Relaxed structures from a DFT study of interstitial W inside the layer in free-standing monolayer 2H-WS2

They can include metastable forms and reference structures, such as a clean host or a free molecule. Learned potentials proposed many of the starting structures, and made any amorphous part.

A slab (S72W37, charge -2), relaxed in r2SCAN+rVV10:
109
Lattice="19.0199 0 0 -9.5099 16.4717 0 0 0 19" pbc="T T F"
S 7.633 15.387 7.5
S -0.014 2.231 7.67
S -7.584 15.343 7.67
S 3.178 1.834 7.958
S 6.353 1.829 7.976
S 9.512 1.83 7.999
S 12.666 1.842 8.001
S 15.833 1.77 8.043
S -1.624 4.626 7.994
S 1.606 4.648 7.972
S 4.762 4.586 7.976
S 7.931 4.578 7.994
S 11.097 4.583 8.004
S 14.261 4.581 7.997
S -3.175 7.335 8.009
S -0.006 7.346 7.993
S 3.172 7.347 7.991
S 6.342 7.321 7.999
S 9.518 7.317 8.005
S 12.683 7.321 8.009
S 7.929 10.047 8.001
S -4.744 10.053 8.009
S -1.581 10.068 8.005
S 1.583 10.074 8.005
S 4.742 10.065 7.992
S 11.099 10.058 7.998
S -6.315 12.751 7.994
S -3.15 12.792 7.993
S 0.007 12.804 8.005
S 3.17 12.81 8.001
S 6.33 12.775 8.024
S 9.45 12.826 8.043
S -4.681 15.537 7.972
S -1.561 15.544 7.991
S 1.578 15.545 7.992
S 4.719 15.565 8.024
W 0.001 0 8.099
W 4.755 2.744 9.523
W -1.569 2.778 9.531
W 1.572 2.786 9.49
W -0.007 5.516 9.545
W 3.181 5.514 9.542
W -7.888 13.723 9.531
W -4.735 13.707 9.545
W -6.311 16.439 9.491
W -3.144 16.468 9.542
W 12.627 0.025 9.564
W 7.921 2.746 9.552
W 11.089 2.752 9.565
W 14.229 2.763 9.567
W 6.34 5.486 9.552
W 9.51 5.489 9.564
W 12.686 5.495 9.571
W 15.837 5.509 9.568
W -4.755 8.235 9.575
W -1.585 8.246 9.57
W 1.583 8.244 9.562
W 4.752 8.244 9.562
W 7.929 8.226 9.565
W 11.103 8.238 9.571
W 6.336 10.921 9.564
W 9.508 10.94 9.568
W -3.16 10.975 9.57
W 0 10.98 9.571
W 3.167 10.983 9.569
W 12.69 10.959 9.568
W -1.578 13.719 9.562
W 1.586 13.722 9.569
W 4.736 13.715 9.571
W 7.846 13.903 9.563
W 6.454 16.313 9.563
W 0.006 16.464 9.562
W 9.409 16.413 10.39
S 3.152 1.819 11.041
S 6.326 1.831 11.102
S 9.5 1.832 11.121
S 12.664 1.842 11.13
S 15.852 1.781 11.067
S -1.599 4.591 11.105
S 1.6 4.592 11.082
S 4.749 4.562 11.102
S 7.919 4.571 11.118
S 11.091 4.58 11.129
S 14.265 4.578 11.14
S -3.168 7.328 11.136
S 0.002 7.324 11.126
S 3.171 7.325 11.12
S 6.337 7.31 11.121
S 9.512 7.313 11.129
S 12.68 7.32 11.138
S 7.928 10.045 11.13
S -4.747 10.063 11.136
S -1.581 10.068 11.137
S 1.584 10.066 11.131
S 4.745 10.059 11.138
S 11.099 10.064 11.14
S -6.333 12.791 11.105
S -3.166 12.81 11.126
S 0 12.81 11.131
S 3.169 12.81 11.139
S 6.347 12.773 11.101
S 9.469 12.836 11.067
S -4.733 15.56 11.082
S -1.58 15.555 11.12
S 1.575 15.55 11.138
S 4.727 15.581 11.101
S 0.014 2.081 11.248
S -7.701 15.443 11.248
S 7.653 15.398 11.5

A slab (S72W37, charge -2), relaxed in HSE06:
109
Lattice="18.9535 0 0 -9.4768 16.4142 0 0 0 19" pbc="T T F"
S -7.508 15.299 7.684
S 7.507 15.301 7.688
S -0.002 2.156 7.758
S 3.184 1.846 7.964
S 6.342 1.841 7.967
S 9.476 1.84 7.98
S 12.61 1.84 7.969
S 15.767 1.845 7.965
S -1.605 4.616 7.985
S 1.603 4.616 7.984
S 4.75 4.591 7.995
S 7.903 4.59 7.999
S 11.05 4.59 7.999
S 14.203 4.59 7.996
S -3.16 7.31 8.013
S -0.001 7.303 8.012
S 3.159 7.311 8.013
S 6.324 7.323 8.024
S 9.476 7.328 8.028
S 12.629 7.322 8.024
S -4.723 10.018 8.023
S -1.573 10.018 8.012
S 1.573 10.018 8.012
S 4.722 10.019 8.024
S 7.904 10.062 8.044
S 11.048 10.062 8.043
S -6.267 12.709 8.02
S -3.127 12.737 7.991
S 0 12.741 7.992
S 3.127 12.737 7.993
S 6.266 12.71 8.023
S -4.634 15.478 7.968
S -1.55 15.488 7.97
S 1.55 15.488 7.971
S 4.634 15.478 7.97
S 9.475 12.838 8.085
W 9.477 16.361 8.1
W 6.371 0.004 9.522
W 9.476 0.004 9.534
W 12.582 0.004 9.524
W 4.757 2.745 9.523
W 14.195 2.745 9.524
W -1.603 2.776 9.509
W 1.601 2.777 9.508
W 7.904 2.753 9.539
W 11.048 2.753 9.54
W -1.561 13.67 9.547
W 1.56 13.67 9.548
W -6.233 16.398 9.488
W 6.232 16.398 9.49
W -3.162 5.488 9.561
W 0 5.475 9.554
W 3.161 5.488 9.56
W 6.324 5.487 9.564
W 9.476 5.489 9.566
W 12.628 5.487 9.564
W -4.729 8.207 9.583
W -1.577 8.206 9.577
W 1.576 8.206 9.577
W 4.728 8.207 9.583
W 7.897 8.231 9.59
W 11.055 8.231 9.59
W -6.286 10.921 9.592
W -3.137 10.932 9.574
W 0 10.932 9.569
W 3.136 10.933 9.575
W 6.285 10.921 9.593
W 9.476 10.978 9.605
W -7.757 13.712 9.608
W -4.681 13.654 9.551
W 4.68 13.654 9.553
W 7.756 13.713 9.61
W 9.476 16.034 10.364
S 3.17 1.817 11.042
S 15.782 1.818 11.044
S 6.328 1.831 11.087
S 9.476 1.832 11.094
S 12.623 1.832 11.089
S 0 1.881 11.128
S -1.588 4.549 11.101
S 1.588 4.549 11.101
S 4.745 4.551 11.105
S 7.9 4.563 11.114
S 11.052 4.564 11.114
S 14.207 4.551 11.106
S -3.153 7.288 11.136
S -0.001 7.281 11.129
S 3.152 7.288 11.136
S 6.317 7.298 11.137
S 9.476 7.305 11.138
S 12.636 7.299 11.137
S -4.707 10.019 11.146
S -1.569 10.024 11.136
S 1.567 10.024 11.137
S 4.706 10.018 11.147
S -6.234 12.733 11.143
S 6.233 12.733 11.145
S -3.122 12.764 11.122
S -0.001 12.765 11.117
S 3.12 12.764 11.124
S 9.477 12.856 11.119
S -4.66 15.516 11.07
S -1.559 15.505 11.096
S 1.557 15.505 11.097
S 4.659 15.517 11.072
S 7.895 10.053 11.154
S 11.058 10.053 11.153
S -7.494 15.398 11.312
S 7.493 15.398 11.316

A slab (S72W37), relaxed in r2SCAN+rVV10:
109
Lattice="19.0199 0 0 -9.5099 16.4717 0 0 0 19" pbc="T T F"
S 7.925 15.173 6.831
W 7.926 16.299 8.651
S -0.055 1.759 8.899
S 6.343 1.822 8.95
S 9.508 1.822 8.95
S 15.906 1.759 8.899
S -1.584 4.549 8.924
S 1.59 4.539 8.924
S 14.261 4.539 8.924
S 4.761 4.565 8.92
S 7.926 4.571 8.921
S 11.09 4.565 8.92
S -3.171 7.306 8.909
S 0.002 7.306 8.909
S 3.175 7.321 8.905
S 6.342 7.331 8.902
S 9.509 7.331 8.902
S 12.676 7.321 8.905
S -4.753 10.069 8.918
S -1.584 10.063 8.922
S 1.584 10.069 8.918
S 4.761 10.097 8.91
S 7.925 10.105 8.9
S 11.09 10.097 8.91
S -6.337 12.825 8.95
S -3.169 12.815 8.946
S 0 12.815 8.946
S 6.356 12.902 8.932
S 9.495 12.902 8.932
S 3.182 1.801 8.961
S 12.669 1.801 8.961
S 3.168 12.825 8.95
S -7.913 15.56 9.013
S -4.756 15.557 8.972
S -1.584 15.554 8.958
S 1.587 15.557 8.972
S 4.744 15.56 9.013
W 6.347 -0.001 10.523
W 9.504 -0.002 10.523
W 1.588 2.715 10.507
W 4.76 2.749 10.506
W 11.091 2.749 10.506
W 14.263 2.715 10.507
W 17.435 2.73 10.513
W 7.925 2.753 10.503
W 0.004 5.474 10.473
W 3.176 5.49 10.472
W 6.343 5.502 10.474
W 9.508 5.502 10.474
W 12.675 5.49 10.472
W 15.847 5.474 10.473
W -1.585 8.221 10.473
W 1.588 8.229 10.47
W 14.263 8.229 10.469
W 4.761 8.251 10.464
W 7.925 8.259 10.459
W 11.09 8.251 10.464
W -6.339 10.98 10.485
W -3.168 10.971 10.491
W -0.001 10.971 10.491
W 3.17 10.98 10.485
W 6.351 11.02 10.47
W 9.5 11.02 10.47
W -7.918 13.725 10.529
W -4.747 13.719 10.522
W -1.584 13.719 10.515
W 1.578 13.719 10.522
W 4.749 13.725 10.529
W 7.925 13.873 10.47
W 0.078 0.009 10.649
W 15.773 0.009 10.649
W -6.321 16.468 10.559
W 3.152 16.468 10.559
S -1.585 4.583 12.043
S 1.598 4.571 12.039
S 4.761 4.597 12.046
S 7.925 4.6 12.046
S 11.09 4.597 12.046
S 14.253 4.571 12.039
S -3.174 7.308 12.031
S 0.005 7.308 12.031
S 3.18 7.326 12.028
S 6.346 7.343 12.026
S 9.505 7.343 12.026
S 12.671 7.326 12.028
S -4.757 10.048 12.043
S -1.585 10.042 12.046
S 1.588 10.048 12.043
S 4.774 10.08 12.031
S 7.925 10.09 12.023
S 11.077 10.08 12.031
S 6.384 12.847 12.038
S 9.466 12.847 12.038
S 6.345 1.844 12.073
S 9.506 1.844 12.074
S 0.006 1.881 12.118
S 3.177 1.853 12.088
S 12.674 1.853 12.088
S 15.845 1.881 12.118
S -6.332 12.783 12.074
S -3.164 12.787 12.073
S -0.005 12.787 12.073
S 3.163 12.783 12.074
S -4.726 15.544 12.098
S -1.585 15.548 12.084
S 1.557 15.544 12.098
S 7.925 15.589 12.147
S -7.852 15.494 12.169
S 4.683 15.494 12.169

A slab (S72W37), relaxed in HSE06:
109
Lattice="18.9535 0 0 -9.4768 16.4142 0 0 0 19" pbc="T T F"
S 7.896 15.132 6.827
W 7.898 16.235 8.652
S -0.052 1.753 8.915
S 15.849 1.753 8.915
S -1.579 4.533 8.941
S 1.586 4.525 8.94
S 4.745 4.549 8.938
S 11.051 4.549 8.938
S 14.21 4.525 8.94
S 7.898 4.555 8.939
S -3.16 7.281 8.926
S 0.002 7.281 8.927
S 3.164 7.296 8.923
S 6.32 7.305 8.92
S 9.476 7.305 8.92
S 12.632 7.296 8.923
S -4.735 10.034 8.936
S -1.579 10.028 8.94
S 1.578 10.034 8.936
S 4.744 10.061 8.926
S 7.898 10.068 8.915
S 11.052 10.061 8.926
S 6.33 12.855 8.944
S 9.466 12.855 8.944
S 3.174 1.795 8.977
S 6.321 1.816 8.968
S 9.474 1.815 8.968
S 12.622 1.794 8.977
S -6.312 12.78 8.966
S -3.157 12.77 8.964
S -0.001 12.77 8.964
S 3.154 12.78 8.966
S -7.881 15.507 9.027
S -4.737 15.503 8.989
S -1.579 15.5 8.976
S 1.579 15.503 8.99
S 4.722 15.507 9.028
W 6.325 -0.001 10.537
W 9.471 -0.001 10.537
W 1.584 2.706 10.517
W 4.744 2.74 10.519
W 7.898 2.743 10.517
W 11.052 2.74 10.519
W 14.212 2.706 10.517
W 17.375 2.719 10.523
W 0.004 5.455 10.485
W 3.165 5.471 10.485
W 6.321 5.483 10.488
W 9.475 5.483 10.488
W 12.631 5.471 10.485
W 15.792 5.455 10.485
W -1.579 8.193 10.486
W 1.582 8.2 10.483
W 4.745 8.222 10.477
W 7.898 8.23 10.472
W 11.051 8.222 10.476
W 14.214 8.2 10.483
W -6.316 10.942 10.498
W -3.157 10.933 10.505
W -0.001 10.932 10.505
W 3.158 10.942 10.498
W 6.33 10.982 10.479
W 9.466 10.982 10.479
W -7.889 13.677 10.538
W -4.73 13.671 10.535
W -1.579 13.671 10.529
W 1.572 13.671 10.535
W 4.731 13.677 10.539
W 7.898 13.824 10.474
W -6.296 16.411 10.571
W 3.138 16.411 10.571
W 0.079 0.012 10.655
W 15.717 0.011 10.655
S -1.579 4.565 12.049
S 1.592 4.555 12.046
S 14.204 4.555 12.045
S -3.163 7.282 12.04
S 0.005 7.282 12.04
S 3.169 7.301 12.037
S 6.324 7.318 12.034
S 9.472 7.318 12.034
S 12.627 7.301 12.037
S 4.759 10.046 12.038
S 11.037 10.046 12.038
S 7.898 10.056 12.03
S 6.365 12.804 12.04
S 9.43 12.804 12.04
S 3.166 1.848 12.095
S 6.323 1.838 12.083
S 9.473 1.838 12.083
S 12.63 1.848 12.095
S 0.008 1.876 12.124
S 15.788 1.876 12.124
S 4.744 4.582 12.054
S 7.898 4.584 12.055
S 11.052 4.582 12.054
S -4.741 10.013 12.052
S -1.579 10.007 12.056
S 1.583 10.013 12.052
S -6.311 12.739 12.082
S -3.153 12.743 12.082
S -0.005 12.743 12.082
S 3.153 12.739 12.082
S -4.71 15.489 12.107
S -1.579 15.494 12.094
S 1.552 15.489 12.107
S 7.898 15.533 12.146
S -7.826 15.44 12.172
S 4.668 15.44 12.173

A slab (S72W37, charge -1, net moment 1 μB), relaxed in HSE06:
109
Lattice="18.9535 0 0 -9.4768 16.4142 0 0 0 19" pbc="T T F"
S -7.556 15.318 7.71
S 7.557 15.318 7.71
S 0 2.134 7.769
S 6.329 1.825 7.94
S 9.477 1.824 7.942
S 12.625 1.825 7.94
S -1.601 4.609 7.942
S 1.601 4.609 7.942
S 4.745 4.561 7.942
S 7.9 4.561 7.941
S 11.054 4.561 7.941
S 14.209 4.561 7.942
S -3.16 7.307 7.937
S 0 7.31 7.937
S 3.161 7.307 7.937
S 6.32 7.294 7.941
S 9.477 7.294 7.941
S 12.634 7.294 7.941
S -4.723 10.017 7.937
S -1.574 10.028 7.937
S 1.574 10.028 7.937
S 4.723 10.017 7.937
S 7.898 10.027 7.941
S 11.056 10.027 7.941
S -6.27 12.714 7.944
S 6.271 12.714 7.944
S -3.135 12.751 7.935
S 0 12.757 7.937
S 3.135 12.751 7.935
S -4.668 15.492 7.949
S -1.561 15.493 7.937
S 1.561 15.493 7.937
S 4.669 15.492 7.949
S 3.167 1.823 7.965
S 15.787 1.824 7.964
S 9.477 12.776 7.968
W 9.477 16.35 8.353
W 4.75 2.736 9.5
W 7.902 2.738 9.5
W 11.052 2.738 9.5
W 14.204 2.736 9.5
W -1.592 2.801 9.5
W 1.592 2.801 9.5
W -3.169 5.497 9.5
W 0 5.501 9.5
W 3.17 5.496 9.5
W 6.323 5.473 9.499
W 9.477 5.472 9.499
W 12.631 5.473 9.499
W -4.736 8.204 9.499
W -1.579 8.214 9.499
W 1.579 8.214 9.499
W 4.736 8.204 9.499
W 7.898 8.205 9.499
W 11.056 8.205 9.499
W -6.296 10.915 9.499
W -3.145 10.933 9.499
W 0 10.938 9.499
W 3.145 10.933 9.499
W 6.296 10.915 9.499
W 9.477 10.941 9.499
W -7.822 13.651 9.5
W -4.698 13.653 9.5
W -1.567 13.668 9.5
W 1.568 13.668 9.5
W 4.698 13.654 9.5
W 7.822 13.651 9.5
W -6.259 16.381 9.5
W -3.119 16.41 9.5
W 0 16.41 9.5
W 3.12 16.41 9.5
W 6.26 16.382 9.5
W 9.477 16.349 10.643
S 3.168 1.824 11.036
S 15.786 1.824 11.036
S 9.477 12.775 11.031
S 6.329 1.825 11.06
S 9.477 1.824 11.058
S 12.625 1.825 11.06
S -1.601 4.61 11.058
S 1.601 4.61 11.058
S 4.745 4.562 11.057
S 7.9 4.561 11.058
S 11.054 4.561 11.058
S 14.209 4.562 11.057
S -3.161 7.307 11.061
S 0 7.31 11.062
S 3.161 7.307 11.061
S 6.32 7.294 11.057
S 9.477 7.295 11.057
S 12.634 7.294 11.057
S -4.723 10.017 11.06
S -1.574 10.028 11.061
S 1.574 10.028 11.061
S 4.723 10.017 11.06
S 7.898 10.027 11.057
S 11.056 10.027 11.057
S -6.27 12.713 11.056
S 6.27 12.713 11.056
S -3.135 12.75 11.064
S 0 12.756 11.061
S 3.135 12.751 11.064
S -4.668 15.492 11.051
S -1.561 15.492 11.063
S 1.561 15.492 11.063
S 4.669 15.492 11.051
S 0 2.133 11.232
S -7.556 15.317 11.29
S 7.557 15.318 11.29

A slab (S72W37, charge -2), relaxed in HSE06:
109
Lattice="18.9535 0 0 -9.4768 16.4142 0 0 0 19" pbc="T T F"
S 0.113 2.225 7.686
S 7.604 15.201 7.687
S 12.655 1.809 7.847
S 14.236 4.548 7.847
S 6.315 1.832 7.894
S 9.48 1.82 7.863
S 15.873 1.777 7.881
S -1.566 4.649 7.855
S 1.632 4.62 7.93
S 4.751 4.564 7.912
S 7.903 4.558 7.886
S 11.065 4.553 7.863
S -3.154 7.327 7.854
S 0.017 7.328 7.878
S 3.172 7.311 7.904
S 6.325 7.289 7.907
S 9.479 7.289 7.887
S 12.639 7.292 7.864
S -4.741 10.038 7.864
S -1.58 10.043 7.864
S 1.578 10.03 7.885
S 4.73 10.009 7.904
S 7.898 10.015 7.913
S 11.046 10.027 7.895
S 3.138 12.732 7.878
S 6.29 12.688 7.93
S -6.332 12.763 7.899
S -3.171 12.772 7.871
S -0.012 12.758 7.864
S 4.666 15.443 7.855
S -7.85 15.473 7.873
S -4.744 15.513 7.899
S -1.589 15.498 7.864
S 1.553 15.479 7.854
S 3.16 1.836 7.956
S 9.465 12.757 7.957
W 18.62 0.19 8.634
W 7.915 2.732 9.436
W 11.078 2.722 9.41
W 14.247 2.715 9.395
W -1.479 2.84 9.391
W -3.161 5.508 9.408
W 0.008 5.532 9.448
W 9.493 5.46 9.434
W 12.657 5.457 9.41
W -4.734 8.214 9.418
W -1.577 8.23 9.427
W 11.067 8.191 9.437
W -6.305 10.931 9.44
W -3.158 10.944 9.424
W -0.009 10.946 9.432
W 4.688 13.639 9.449
W -4.735 13.675 9.446
W -1.582 13.675 9.423
W 1.559 13.662 9.427
W 6.276 16.272 9.391
W -3.143 16.406 9.439
W -0.005 16.404 9.417
W 3.125 16.395 9.408
W 3.205 -0.002 9.492
W 4.756 2.746 9.477
W 1.609 2.817 9.511
W 3.19 5.514 9.477
W 6.337 5.468 9.461
W 1.582 8.226 9.454
W 4.742 8.203 9.468
W 7.908 8.19 9.461
W 3.142 10.928 9.454
W 6.295 10.892 9.478
W 9.475 10.92 9.478
W -7.874 13.636 9.492
W 7.84 13.609 9.511
W 18.907 0.025 10.897
S 15.858 1.785 10.915
S 3.191 1.835 11.036
S 6.351 1.816 11.004
S 9.504 1.814 10.976
S 12.667 1.813 10.957
S 7.927 4.547 11.001
S 11.086 4.54 10.972
S 14.239 4.535 10.957
S -1.602 4.631 10.979
S 4.766 4.57 11.032
S 1.611 4.66 11.031
S -3.162 7.313 10.977
S -0.01 7.336 11.009
S 3.161 7.326 11.031
S 6.332 7.285 11.021
S 9.501 7.272 11.002
S 12.657 7.274 10.977
S -4.725 10.021 10.987
S -1.588 10.041 10.989
S 1.558 10.042 11.009
S 4.711 10.01 11.031
S 7.9 9.999 11.033
S 11.078 10.003 11.005
S -6.281 12.715 11.016
S 6.244 12.686 11.032
S 9.482 12.731 11.036
S -3.152 12.761 10.988
S -0.015 12.766 10.989
S 3.117 12.752 11.009
S -4.677 15.494 11.016
S -1.566 15.493 10.987
S 1.56 15.493 10.977
S 4.663 15.484 10.98
S -7.61 15.335 11.24
S 0.02 2.261 11.313
S 7.527 15.263 11.314

A slab (S72W37, charge +2, net moment 2 μB), relaxed in rev-vdW-DF2:
109
Lattice="19.0394 0 0 -9.5197 16.4886 0 0 0 19" pbc="T T F"
S -0.005 2.208 7.721
S -7.612 15.383 7.723
S 7.635 15.402 7.742
S 6.354 1.841 7.92
S 9.518 1.837 7.92
S 12.677 1.842 7.92
S 15.853 1.851 7.943
S 4.771 4.583 7.92
S 7.934 4.581 7.922
S 11.099 4.584 7.921
S 14.263 4.589 7.922
S -1.623 4.656 7.928
S 1.613 4.657 7.923
S 3.179 7.347 7.921
S 6.349 7.325 7.92
S 9.518 7.321 7.921
S 12.686 7.325 7.92
S -3.181 7.351 7.918
S 0 7.356 7.918
S -4.745 10.059 7.918
S -1.582 10.08 7.919
S 1.585 10.082 7.919
S 4.751 10.064 7.919
S 7.933 10.059 7.92
S 11.106 10.058 7.922
S -6.301 12.757 7.928
S -3.15 12.812 7.918
S 0.004 12.821 7.919
S 3.155 12.815 7.917
S 6.312 12.772 7.931
S 9.529 12.803 7.942
S -4.682 15.558 7.923
S -1.569 15.57 7.92
S 1.572 15.572 7.919
S 4.696 15.569 7.93
S 3.17 1.832 7.955
W 0.02 0.014 8.349
W 6.379 0.007 9.5
W 9.52 0.006 9.5
W 12.659 0.009 9.5
W -1.595 2.825 9.5
W 1.57 2.834 9.5
W 4.77 2.754 9.5
W 7.937 2.752 9.5
W 11.098 2.755 9.501
W 14.26 2.758 9.501
W -0.002 5.539 9.5
W 3.195 5.523 9.5
W 6.351 5.498 9.501
W 9.516 5.495 9.501
W 12.682 5.5 9.501
W 15.839 5.533 9.501
W 4.764 8.243 9.501
W 7.934 8.234 9.501
W 11.103 8.234 9.501
W 14.273 8.241 9.501
W -1.589 8.257 9.5
W 1.588 8.26 9.5
W -3.164 10.985 9.5
W 0.001 10.994 9.5
W 3.168 10.989 9.5
W 6.336 10.96 9.5
W 9.518 10.971 9.5
W 12.711 10.951 9.5
W -7.875 13.695 9.5
W -4.724 13.719 9.5
W -1.573 13.735 9.5
W 1.58 13.739 9.5
W 4.727 13.722 9.5
W 7.897 13.707 9.5
W -6.281 16.434 9.5
W 6.297 16.473 9.5
W 0.021 0.014 10.649
S 3.17 1.832 11.045
S 6.354 1.841 11.081
S 9.518 1.837 11.08
S 12.677 1.841 11.081
S 15.853 1.851 11.057
S 4.771 4.583 11.081
S 7.934 4.581 11.079
S 11.099 4.583 11.08
S 14.263 4.589 11.079
S -1.623 4.656 11.073
S 1.613 4.657 11.078
S 3.179 7.347 11.08
S 6.349 7.325 11.08
S 9.518 7.321 11.08
S 12.686 7.325 11.081
S -3.181 7.351 11.083
S 0 7.356 11.083
S -4.745 10.059 11.083
S -1.582 10.08 11.082
S 1.585 10.083 11.082
S 4.751 10.064 11.082
S 7.933 10.059 11.081
S 11.106 10.058 11.079
S -6.301 12.757 11.072
S -3.15 12.812 11.083
S 0.004 12.821 11.082
S 3.155 12.815 11.084
S 6.312 12.772 11.07
S 9.529 12.803 11.058
S -4.682 15.558 11.077
S -1.569 15.569 11.08
S 1.571 15.572 11.081
S 4.696 15.569 11.07
S -0.005 2.208 11.279
S -7.612 15.383 11.277
S 7.635 15.402 11.258

A slab (S162W82, charge +2, net moment 2 μB), relaxed in r2SCAN+rVV10:
244
Lattice="28.5298 0 0 -14.2649 24.7075 0 0 0 19" pbc="T T F"
S -0.005 2.201 7.748
S -12.363 23.605 7.75
S 12.382 23.622 7.764
S 6.359 1.84 7.936
S 9.524 1.834 7.936
S 12.684 1.833 7.936
S 15.844 1.834 7.936
S 19.005 1.835 7.936
S 22.165 1.842 7.936
S 4.773 4.588 7.936
S 7.937 4.583 7.938
S 11.101 4.58 7.936
S 14.264 4.578 7.936
S 17.425 4.58 7.936
S 20.588 4.586 7.937
S 23.751 4.594 7.938
S -1.624 4.663 7.942
S 1.614 4.663 7.939
S 6.35 7.331 7.936
S 9.517 7.324 7.936
S 12.68 7.321 7.936
S 15.846 7.322 7.936
S 19.011 7.325 7.936
S 22.174 7.333 7.935
S -3.188 7.362 7.934
S -0.002 7.364 7.934
S 3.183 7.356 7.937
S -4.763 10.082 7.935
S -1.588 10.089 7.934
S 1.588 10.088 7.935
S 4.762 10.08 7.935
S 7.929 10.068 7.936
S 11.097 10.064 7.936
S 14.264 10.062 7.936
S 17.431 10.063 7.936
S 20.599 10.07 7.936
S -6.34 12.811 7.935
S -3.17 12.819 7.936
S 0.001 12.821 7.936
S 3.171 12.818 7.936
S 6.341 12.812 7.935
S 9.51 12.805 7.936
S 12.679 12.801 7.936
S 15.849 12.802 7.936
S 19.02 12.804 7.936
S -7.915 15.542 7.935
S 7.918 15.544 7.935
S 11.091 15.541 7.936
S 14.265 15.537 7.937
S 17.44 15.539 7.937
S -4.748 15.553 7.936
S -1.582 15.558 7.936
S 1.585 15.559 7.936
S 4.752 15.554 7.936
S -9.484 18.267 7.934
S -6.324 18.287 7.936
S -3.161 18.298 7.936
S 0.002 18.301 7.936
S 3.164 18.299 7.936
S 6.328 18.292 7.936
S 9.49 18.274 7.935
S 12.677 18.275 7.936
S 15.854 18.273 7.937
S -11.04 20.971 7.943
S -7.889 21.025 7.934
S -4.735 21.039 7.935
S -1.579 21.045 7.936
S 1.581 21.046 7.936
S 4.74 21.041 7.936
S 7.895 21.03 7.933
S 11.05 20.985 7.946
S -9.421 23.774 7.939
S -6.304 23.787 7.936
S -3.155 23.792 7.935
S 0.001 23.792 7.935
S 3.156 23.792 7.935
S 6.306 23.79 7.936
S 9.433 23.785 7.945
S 3.176 1.835 7.967
S 25.34 1.851 7.959
S 14.272 21.019 7.958
W 0.017 0.011 8.361
W 6.387 0.004 9.5
W 9.533 0.003 9.5
W 12.688 0.002 9.5
W 15.844 0.003 9.5
W 18.998 0.003 9.5
W 22.142 0.007 9.5
W 14.263 2.749 9.5
W -1.602 2.835 9.5
W 1.58 2.841 9.5
W 4.773 2.756 9.5
W 7.941 2.751 9.5
W 11.103 2.751 9.5
W 17.425 2.751 9.5
W 20.585 2.755 9.501
W 23.749 2.76 9.501
W -0.003 5.546 9.5
W 3.196 5.531 9.5
W 6.352 5.503 9.5
W 9.519 5.496 9.5
W 12.683 5.493 9.5
W 15.845 5.494 9.5
W 19.007 5.497 9.5
W 22.171 5.506 9.501
W 25.327 5.542 9.501
W 7.933 8.24 9.5
W 11.098 8.237 9.5
W 14.263 8.235 9.5
W 17.429 8.237 9.5
W 20.594 8.243 9.5
W -1.593 8.266 9.5
W 1.589 8.266 9.5
W 4.768 8.255 9.5
W 23.756 8.257 9.5
W -3.175 10.995 9.5
W 0 10.996 9.5
W 3.175 10.992 9.5
W 6.346 10.987 9.5
W 9.512 10.978 9.5
W 12.681 10.975 9.5
W 15.848 10.976 9.5
W 19.015 10.978 9.5
W 22.184 10.986 9.5
W -4.755 13.727 9.5
W -1.584 13.731 9.5
W 1.586 13.732 9.5
W 4.755 13.727 9.5
W 7.924 13.719 9.5
W 11.095 13.716 9.5
W 14.264 13.712 9.5
W 17.436 13.713 9.5
W 20.607 13.718 9.5
W -9.498 16.447 9.5
W 15.853 16.448 9.501
W -6.331 16.461 9.5
W -3.165 16.47 9.5
W 0.001 16.472 9.5
W 3.169 16.47 9.5
W 6.335 16.464 9.5
W 9.501 16.451 9.5
W 12.678 16.45 9.501
W -11.067 19.164 9.5
W -7.903 19.195 9.5
W -4.743 19.209 9.5
W -1.579 19.215 9.5
W 1.583 19.217 9.5
W 4.746 19.212 9.5
W 7.909 19.202 9.5
W 11.076 19.173 9.5
W 14.264 19.188 9.5
W -12.615 21.904 9.5
W -9.464 21.933 9.5
W 9.467 21.938 9.5
W 12.633 21.916 9.5
W -6.312 21.951 9.5
W -3.158 21.961 9.5
W 0.001 21.962 9.5
W 3.161 21.962 9.5
W 6.318 21.956 9.5
W -11.016 24.658 9.5
W 11.03 24.689 9.5
W 0.017 0.012 10.638
S 3.176 1.835 11.033
S 25.34 1.851 11.042
S 14.272 21.02 11.043
S 6.359 1.84 11.065
S 9.524 1.834 11.065
S 12.684 1.833 11.065
S 15.844 1.834 11.065
S 19.005 1.835 11.065
S 22.165 1.842 11.065
S 4.772 4.588 11.065
S 7.937 4.582 11.063
S 11.101 4.58 11.065
S 14.264 4.578 11.065
S 17.425 4.58 11.065
S 20.588 4.586 11.064
S 23.752 4.594 11.064
S -1.624 4.663 11.058
S 1.614 4.663 11.061
S 6.35 7.331 11.065
S 9.517 7.324 11.065
S 12.68 7.321 11.065
S 15.846 7.322 11.065
S 19.011 7.325 11.065
S 22.174 7.333 11.066
S -3.188 7.362 11.067
S -0.002 7.364 11.067
S 3.183 7.356 11.064
S -4.763 10.082 11.066
S -1.588 10.089 11.067
S 1.588 10.088 11.066
S 4.762 10.08 11.065
S 7.929 10.068 11.065
S 11.097 10.064 11.065
S 14.264 10.062 11.065
S 17.431 10.063 11.065
S 20.599 10.07 11.065
S -6.34 12.811 11.066
S -3.17 12.819 11.065
S 0.001 12.821 11.065
S 3.171 12.818 11.065
S 6.341 12.812 11.066
S 9.51 12.805 11.065
S 12.679 12.801 11.065
S 15.849 12.802 11.065
S 19.02 12.804 11.065
S -7.915 15.542 11.066
S 7.918 15.544 11.066
S 11.091 15.541 11.065
S 14.265 15.537 11.064
S 17.44 15.539 11.064
S -4.748 15.553 11.065
S -1.582 15.558 11.065
S 1.585 15.559 11.065
S 4.752 15.554 11.065
S -9.484 18.267 11.067
S -6.324 18.287 11.065
S -3.161 18.298 11.065
S 0.002 18.301 11.065
S 3.164 18.299 11.065
S 6.328 18.292 11.065
S 9.49 18.274 11.066
S 12.677 18.275 11.065
S 15.854 18.273 11.063
S -11.041 20.971 11.057
S -7.89 21.025 11.066
S -4.735 21.039 11.066
S -1.579 21.045 11.065
S 1.581 21.046 11.065
S 4.74 21.041 11.065
S 7.895 21.03 11.068
S 11.051 20.985 11.055
S -9.421 23.774 11.061
S -6.304 23.787 11.064
S -3.155 23.792 11.065
S 0.001 23.792 11.066
S 3.156 23.792 11.066
S 6.306 23.79 11.065
S 9.433 23.785 11.056
S -12.363 23.605 11.25
S 12.383 23.622 11.236
S -0.005 2.201 11.252
